Computed properties of WMg6 (Fm-3m)

This crystal was modelled from WZn6 (Fm-3m; itself a constructed crystal) by replacing Zn by Mg.

How was it computed?
Structure relaxed by PBEsol in the program VASP. Relaxed separately: the hybrid HSE06 (VASP) and the machine-learned potential PET-OMAD-S.

Computing times, on virtual CPUs of a shared AMD EPYC server
Method | k-points | One run
PBEsol (VASP) | 8×8×8 | not given
r2SCAN (GPAW) | 8×8×8 | 2.5 min on 8 CPUs
OFR2 (VASP) | 8×8×8 | not given
HSE06 (VASP) | 6×6×6 | not given
PET-OMAD-S | n/a | under 1 s on 1 CPU
One run is the wall time to compute the 7-atom cell from scratch, at fixed geometry with those k-points, plus any analysis of its bands, orbitals and charges, which differs between methods. HSE06 (VASP) takes its exact exchange from every second k-point along each axis.

HSE06 tends to make a metal's bands too wide and its moments too large, so a GGA is often nearer to measurement. The density of states is a broadened average over interpolated bands, and can be 20% or more from the value at the Fermi level itself.

Where are the atoms?
The crystal is cubic (Fm-3m). Its primitive cell in JSON:
{"lattice_angstrom": [[0.0, 4.2254, 4.2254], [4.2254, 0.0, 4.2254], [4.2254, 4.2254, 0.0]], "species": ["Mg", "Mg", "Mg", "Mg", "Mg", "Mg", "W"], "fractional": [[0.5, 0.0, 0.0], [0.5, 0.0, 0.5], [0.0, 0.5, 0.5], [0.0, 0.5, 0.0], [0.5, 0.5, 0.0], [0.0, 0.0, 0.5], [0.0, 0.0, 0.0]]}

What does the calculation predict?
Property | Method and value
Formation energy (eV/atom) | PBEsol gives 0.356, HSE06 gives 0.355, PET-OMAD-S gives 0.351
Volume per atom (Å³) | PBEsol gives 21.55, HSE06 gives 21.68, PET-OMAD-S gives 21.37
Bulk modulus (GPa) | PBEsol gives 56, PET-OMAD-S gives 55
Density of states at E_F (states/eV per atom) | PBEsol gives 1.07, HSE06 gives 0.64
Shear modulus (GPa) | PBEsol gives 27, PET-OMAD-S gives 32

It has no band gap in PBEsol, and the states at the Fermi level are mainly W d. It has none in HSE06 either.

What is known of its stability?
At 0 K, PBEsol finds no imaginary vibration at the zone centre, though PET-OMAD-S finds a vibration that is very soft or unstable. In PBEsol it is unstable against its elements.